Relaxed point defects in Hf35N25Al12 (Amm2)

Each is one defect in a periodic cell, named by the atoms that it adds and removes. Nearby atoms may have rearranged, and its site needn't be the most stable one. Unless it was free, the lattice is the bulk crystal's, which may come from another functional.

One Al vacancy (Al35Hf105N75), relaxed in r2SCAN:
215
Lattice="0 9.4784 0 0 -14.2176 13.722 22.8225 -14.2176 13.722" pbc="T T T"
N 1.406 1.582 0.907
N 1.41 4.742 0.907
N 1.407 7.898 0.908
Hf 2.673 0.001 1.828
Hf 2.676 3.163 1.828
Hf 2.682 6.318 1.836
N 3.926 1.585 2.748
N 3.945 -1.587 2.764
N 3.952 4.748 2.76
N 1.398 -3.16 3.655
Hf 5.369 -3.157 3.702
N 1.393 -0.003 3.652
Hf 5.298 0.014 3.653
N 1.395 3.164 3.651
Hf 5.303 3.151 3.661
Hf 2.684 -4.736 4.572
Hf 2.68 -1.581 4.571
Hf 2.663 1.581 4.563
N 3.95 -3.159 5.49
N 3.926 -0.011 5.477
N 3.93 3.172 5.481
Hf 10.032 1.576 6.332
Hf 5.358 -4.752 6.409
Hf 9.901 -4.753 6.425
N 1.403 -4.737 6.399
Al 7.646 -3.108 6.394
N 1.401 -1.584 6.4
Hf 5.341 -1.556 6.407
Hf 9.922 -1.56 6.418
N 1.397 1.58 6.398
Hf 5.262 1.574 6.355
Al 7.654 -6.567 6.926
Al 7.653 0.224 7.044
Hf 2.679 -6.318 7.317
Hf 2.688 -3.161 7.316
Hf 2.671 -0.002 7.315
Hf 0.003 -7.898 8.234
N 3.945 -7.897 8.215
N 11.383 -7.901 8.221
N 11.381 -4.752 8.237
Hf 0.005 -4.738 8.234
N 3.936 -4.75 8.226
Hf 0.004 -1.58 8.235
N 3.932 -1.58 8.224
N 11.398 -1.58 8.237
Al 7.641 -4.643 8.55
Al 7.65 -1.632 8.806
Hf 12.846 -9.48 9.149
Hf 5.337 -6.322 9.102
Hf 9.913 -6.321 9.111
Hf 5.282 -3.165 9.139
Hf 9.993 -3.174 9.144
Hf 5.293 -0.01 9.096
Hf 9.983 -0.01 9.101
N 1.417 -9.477 9.154
N 1.418 -6.319 9.153
Hf 12.811 -6.318 9.152
N 1.419 -3.16 9.153
Hf 12.859 -3.158 9.151
Hf 2.71 -7.897 10.066
Hf 2.7 -4.744 10.071
Hf 2.698 -1.578 10.072
Al 7.638 -8.995 10.493
Al 7.63 -6.272 10.684
Al 7.628 -3.296 10.778
Hf 0.01 -9.477 10.98
N 3.979 -9.473 10.983
N 11.301 -9.473 10.975
Hf 0.01 -6.319 10.98
N 3.971 -6.318 10.981
N 11.304 -6.315 10.976
Hf 0.008 -3.159 10.98
N 3.966 -3.159 10.99
N 11.314 -3.157 10.984
Al 15.116 -9.465 11.158
Al 15.119 -6.346 11.173
Al 15.116 -3.145 11.188
Hf 9.781 -11.046 11.827
N 1.421 -11.056 11.897
Hf 12.722 -11.056 11.871
Hf 17.504 -11.055 11.854
Hf 5.44 -11.049 11.867
N 1.422 -7.898 11.894
Hf 5.402 -7.88 11.892
Hf 9.834 -7.874 11.858
Hf 12.743 -7.899 11.872
Hf 17.51 -7.899 11.858
N 1.42 -4.739 11.897
Hf 5.399 -4.743 11.906
Hf 9.84 -4.74 11.884
Hf 12.758 -4.742 11.863
Hf 17.503 -4.74 11.851
Hf 2.71 -12.634 12.804
Hf 20.119 -12.637 12.811
Hf 2.715 -9.476 12.805
Hf 20.123 -9.478 12.811
Hf 2.707 -6.32 12.808
Hf 20.122 -6.318 12.811
Al 7.665 -9.486 13.112
Al 7.672 -6.31 13.229
Al 7.675 -12.527 13.254
Al 15.141 -11.036 13.38
Al 15.145 -7.909 13.391
Al 15.149 -4.75 13.383
N 3.97 -14.217 13.721
N 11.433 -14.219 13.738
N 18.841 -14.217 13.721
N 3.982 -11.054 13.709
N 18.841 -11.057 13.721
Hf 22.815 -11.057 13.717
N 11.417 -11.048 13.737
N 3.976 -7.899 13.728
N 18.844 -7.898 13.721
Hf 22.816 -7.898 13.719
Hf 22.813 -4.737 13.717
N 11.427 -7.897 13.752
Hf 12.984 -12.638 14.628
Hf 17.388 -12.637 14.627
N 21.395 -12.637 14.634
Hf 12.961 -9.476 14.632
Hf 17.393 -9.477 14.629
N 21.396 -9.478 14.634
Hf 12.972 -6.318 14.626
Hf 17.392 -6.319 14.628
N 21.396 -6.318 14.634
Hf 5.295 -12.635 14.678
Hf 10.09 -12.63 14.657
Hf 5.317 -9.478 14.676
Hf 10.054 -9.476 14.657
Hf 5.302 -6.316 14.69
Hf 10.073 -6.319 14.683
Hf 20.103 -14.217 15.541
Hf 20.104 -11.058 15.541
Hf 20.106 -7.898 15.54
Al 7.681 -14.192 15.584
Al 7.677 -11.054 15.615
Al 7.676 -7.906 15.593
Al 15.162 -14.225 15.912
Al 15.158 -11.05 15.911
Al 15.147 -7.897 15.922
N 11.432 -15.796 16.49
N 18.838 -15.796 16.458
Hf 22.808 -15.798 16.457
N 11.461 -12.635 16.475
N 18.834 -12.637 16.459
Hf 22.806 -12.637 16.457
N 11.417 -9.475 16.484
N 18.839 -9.478 16.457
Hf 22.809 -9.476 16.457
Hf 12.775 -17.376 17.439
Hf 17.517 -17.377 17.423
N 21.399 -17.376 17.369
Hf 9.995 -14.21 17.388
Hf 12.834 -14.219 17.447
Hf 17.511 -14.219 17.43
N 21.397 -14.217 17.368
Hf 9.984 -11.054 17.398
Hf 12.826 -11.057 17.444
Hf 17.511 -11.055 17.428
N 21.398 -11.057 17.368
Hf 9.899 -17.375 17.458
Al 7.654 -15.612 18.112
Al 7.652 -9.628 18.115
Al 15.152 -15.825 18.246
Al 7.659 -12.658 18.178
Al 15.163 -12.633 18.237
Al 15.15 -9.454 18.242
Hf 20.146 -15.797 18.294
Hf 20.144 -12.637 18.294
Hf 20.148 -9.478 18.293
N 11.365 -17.376 19.237
N 18.883 -17.376 19.224
Hf 22.818 -17.377 19.206
N 11.427 -14.226 19.222
N 18.88 -14.217 19.226
Hf 22.813 -14.218 19.206
N 11.419 -11.051 19.223
N 18.882 -11.058 19.226
Hf 22.814 -11.057 19.206
Hf 17.502 -18.953 20.148
N 21.416 -18.956 20.122
N 21.416 -15.797 20.122
N 21.415 -12.637 20.121
Hf 12.819 -18.957 20.175
Hf 12.833 -15.799 20.177
Hf 17.496 -15.802 20.152
Hf 12.886 -12.638 20.188
Hf 17.491 -12.636 20.153
Al 15.161 -20.501 20.522
Al 15.162 -14.239 20.519
Al 15.149 -17.391 20.566
Hf 20.152 -20.537 21.039
Hf 20.152 -17.376 21.039
Hf 20.151 -14.217 21.039
N 18.893 -22.116 21.956
N 18.893 -18.956 21.957
N 18.892 -15.797 21.957
Al 15.145 -22.106 22.652
Al 15.146 -18.972 22.728
Al 15.156 -15.792 22.695
Hf 17.492 -23.694 22.867
N 21.425 -23.697 22.871
Hf 17.493 -20.537 22.867
N 21.425 -20.535 22.871
Hf 17.489 -17.378 22.866
N 21.426 -17.377 22.871
Hf 20.152 -22.116 23.784
Hf 20.151 -18.956 23.785
Hf 20.15 -15.796 23.785
N 18.892 -23.695 24.689
N 18.891 -20.537 24.69
N 18.889 -17.376 24.689
N 21.41 -25.275 25.619
N 21.411 -22.115 25.619
N 21.41 -18.956 25.619
